Relaxed surfaces of ScHg2Ag3 (C2/m)

Miller indices refer to the conventional cell with roughly a = 5.1 Å, b = 8.9 Å, c = 20.4 Å, beta = 92.6°. A slab's termination, or an adsorbate's site, needn't be the most stable one. Unless it was free, the lattice is the bulk crystal's, which may come from another functional.

A (001) slab with H added as an adsorbate (Ag36HHg24Sc12), relaxed in r2SCAN with the first 36 atoms held:
73
Lattice="-7.6851 4.4382 0 -7.6851 -4.4382 0 0 0 32.4113" pbc="T T F"
Hg -5.595 -2.958 6.131
Hg -8.157 -1.48 6.131
Hg -3.033 -1.48 6.131
Hg -8.157 1.48 6.131
Hg -3.033 1.48 6.131
Hg -5.595 2.958 6.131
Sc -10.719 0 6.282
Sc -5.596 0 6.282
Sc -0.473 0 6.282
Ag -9 -2.988 8.733
Ag -11.561 -1.45 8.733
Ag -6.438 -1.45 8.733
Ag -14.171 0 8.729
Ag -9.048 0 8.729
Ag -3.924 0 8.729
Ag -11.561 1.45 8.733
Ag -6.438 1.45 8.733
Ag -9 2.988 8.733
Hg -5.591 -2.961 11.278
Hg -8.153 -1.477 11.278
Hg -3.03 -1.477 11.278
Sc -10.712 0 11.253
Sc -5.588 0 11.253
Sc -0.465 0 11.253
Hg -8.153 1.477 11.278
Hg -3.03 1.477 11.278
Hg -5.591 2.961 11.278
Ag -8.993 -2.974 13.78
Ag -11.554 -1.464 13.78
Ag -6.431 -1.464 13.78
Ag -14.143 0 13.797
Ag -9.019 0 13.797
Ag -3.896 0 13.797
Ag -11.554 1.464 13.78
Ag -6.431 1.464 13.78
Ag -8.993 2.974 13.78
Ag -5.561 -2.979 16.149
Ag -8.123 -1.465 16.148
Ag -10.651 0 16.123
Ag -5.527 0 16.121
Ag -0.407 0 16.129
Ag -8.123 1.465 16.148
Ag -5.561 2.979 16.149
Ag -3 -1.462 16.155
Ag -3 1.462 16.155
Hg -11.521 -1.477 18.648
Hg -6.395 -1.475 18.633
Hg -11.521 1.477 18.648
Hg -6.395 1.475 18.633
Hg -8.963 -2.968 18.661
Sc -14.098 0 18.697
Sc -8.963 0 18.67
Sc -3.846 0 18.699
Hg -8.963 2.968 18.661
Ag -8.094 -1.448 21.147
Ag -8.094 1.448 21.147
Ag -5.549 -2.974 21.181
Ag -2.973 -1.441 21.218
Ag -10.63 0 21.167
Ag -5.507 0 21.239
Ag -2.973 1.441 21.218
Ag -5.549 2.974 21.181
Ag -0.381 0 21.276
Sc -14.008 0 23.618
Sc -8.919 0 23.58
Sc -3.822 0 23.669
Hg -8.923 -2.846 23.815
Hg -11.499 -1.469 23.789
Hg -11.499 1.469 23.789
Hg -8.923 2.846 23.815
Hg -6.348 -1.483 23.907
Hg -6.348 1.483 23.907
H -2.048 0 24.716

A (001) slab with H added as an adsorbate (Ag36HHg24Sc12), relaxed in r2SCAN with the first 36 atoms held:
73
Lattice="-7.6851 4.4382 0 -7.6851 -4.4382 0 0 0 32.4113" pbc="T T F"
Hg -5.595 -2.958 6.131
Hg -8.157 -1.48 6.131
Hg -3.033 -1.48 6.131
Hg -8.157 1.48 6.131
Hg -3.033 1.48 6.131
Hg -5.595 2.958 6.131
Sc -10.719 0 6.282
Sc -5.596 0 6.282
Sc -0.473 0 6.282
Ag -9 -2.988 8.733
Ag -11.561 -1.45 8.733
Ag -6.438 -1.45 8.733
Ag -14.171 0 8.729
Ag -9.048 0 8.729
Ag -3.924 0 8.729
Ag -11.561 1.45 8.733
Ag -6.438 1.45 8.733
Ag -9 2.988 8.733
Hg -5.591 -2.961 11.278
Hg -8.153 -1.477 11.278
Hg -3.03 -1.477 11.278
Sc -10.712 0 11.253
Sc -5.588 0 11.253
Sc -0.465 0 11.253
Hg -8.153 1.477 11.278
Hg -3.03 1.477 11.278
Hg -5.591 2.961 11.278
Ag -8.993 -2.974 13.78
Ag -11.554 -1.464 13.78
Ag -6.431 -1.464 13.78
Ag -14.143 0 13.797
Ag -9.019 0 13.797
Ag -3.896 0 13.797
Ag -11.554 1.464 13.78
Ag -6.431 1.464 13.78
Ag -8.993 2.974 13.78
Ag -8.123 -1.464 16.147
Ag -10.656 0.001 16.12
Ag -5.53 0.002 16.129
Ag -0.405 -0.002 16.123
Ag -8.126 1.462 16.148
Ag -3.004 1.46 16.148
Ag -5.568 2.979 16.15
Ag -5.563 -2.973 16.155
Ag -3.002 -1.461 16.156
Hg -8.969 -2.964 18.632
Hg -11.53 -1.478 18.633
Hg -6.403 1.477 18.649
Hg -8.967 2.965 18.648
Hg -6.399 -1.474 18.659
Sc -14.091 0.011 18.7
Sc -8.972 0 18.667
Sc -3.845 0.005 18.698
Hg -11.532 1.482 18.659
Ag -8.145 -1.471 21.142
Ag -10.657 -0.022 21.147
Ag -3.026 -1.464 21.216
Ag -5.523 -0.022 21.221
Ag -0.412 -0.001 21.188
Ag -8.134 1.448 21.157
Ag -3.007 1.45 21.233
Ag -5.562 2.973 21.186
Ag -5.571 -2.991 21.273
Sc -14.137 -0.064 23.62
Sc -8.996 -0.034 23.573
Sc -3.859 -0.01 23.666
Hg -6.533 -1.452 23.81
Hg -11.454 1.392 23.817
Hg -6.437 1.468 23.789
Hg -8.977 2.934 23.79
Hg -8.999 -3.001 23.906
Hg -11.564 -1.521 23.906
H -4.748 -1.553 24.713

A (001) slab with CO added as an adsorbate (Ag36CHg24OSc12), relaxed in r2SCAN with the first 36 atoms held:
74
Lattice="-7.6851 4.4382 0 -7.6851 -4.4382 0 0 0 32.4113" pbc="T T F"
Hg -5.595 -2.958 6.131
Hg -8.157 -1.48 6.131
Hg -3.033 -1.48 6.131
Hg -8.157 1.48 6.131
Hg -3.033 1.48 6.131
Hg -5.595 2.958 6.131
Sc -10.719 0 6.282
Sc -5.596 0 6.282
Sc -0.473 0 6.282
Ag -9 -2.988 8.733
Ag -11.561 -1.45 8.733
Ag -6.438 -1.45 8.733
Ag -14.171 0 8.729
Ag -9.048 0 8.729
Ag -3.924 0 8.729
Ag -11.561 1.45 8.733
Ag -6.438 1.45 8.733
Ag -9 2.988 8.733
Hg -5.591 -2.961 11.278
Hg -8.153 -1.477 11.278
Hg -3.03 -1.477 11.278
Sc -10.712 0 11.253
Sc -5.588 0 11.253
Sc -0.465 0 11.253
Hg -8.153 1.477 11.278
Hg -3.03 1.477 11.278
Hg -5.591 2.961 11.278
Ag -8.993 -2.974 13.78
Ag -11.554 -1.464 13.78
Ag -6.431 -1.464 13.78
Ag -14.143 0 13.797
Ag -9.019 0 13.797
Ag -3.896 0 13.797
Ag -11.554 1.464 13.78
Ag -6.431 1.464 13.78
Ag -8.993 2.974 13.78
Ag -3 -1.463 16.15
Ag -10.652 0 16.125
Ag -5.529 0 16.125
Ag -0.407 0 16.127
Ag -3 1.463 16.15
Ag -5.561 -2.975 16.152
Ag -8.123 -1.463 16.151
Ag -8.123 1.463 16.151
Ag -5.561 2.975 16.152
Hg -8.964 -2.961 18.653
Hg -11.525 -1.476 18.653
Hg -6.403 -1.475 18.653
Sc -14.093 0 18.683
Sc -8.969 0 18.687
Sc -3.845 0 18.679
Hg -11.525 1.476 18.653
Hg -6.403 1.475 18.653
Hg -8.964 2.961 18.653
Ag -5.561 -2.979 21.192
Ag -8.125 -1.453 21.199
Ag -3.005 -1.448 21.197
Ag -10.644 0 21.203
Ag -5.515 0 21.203
Ag -0.403 0 21.197
Ag -3.005 1.448 21.197
Ag -8.125 1.453 21.199
Ag -5.561 2.979 21.192
Sc -14.095 0 23.667
Sc -8.971 0 23.664
Sc -3.848 0 23.67
Hg -8.973 -2.957 23.802
Hg -11.533 -1.48 23.801
Hg -6.41 -1.48 23.803
Hg -11.533 1.48 23.801
Hg -6.41 1.48 23.803
Hg -8.973 2.957 23.802
C -14.111 0 25.951
O -14.116 0 27.088
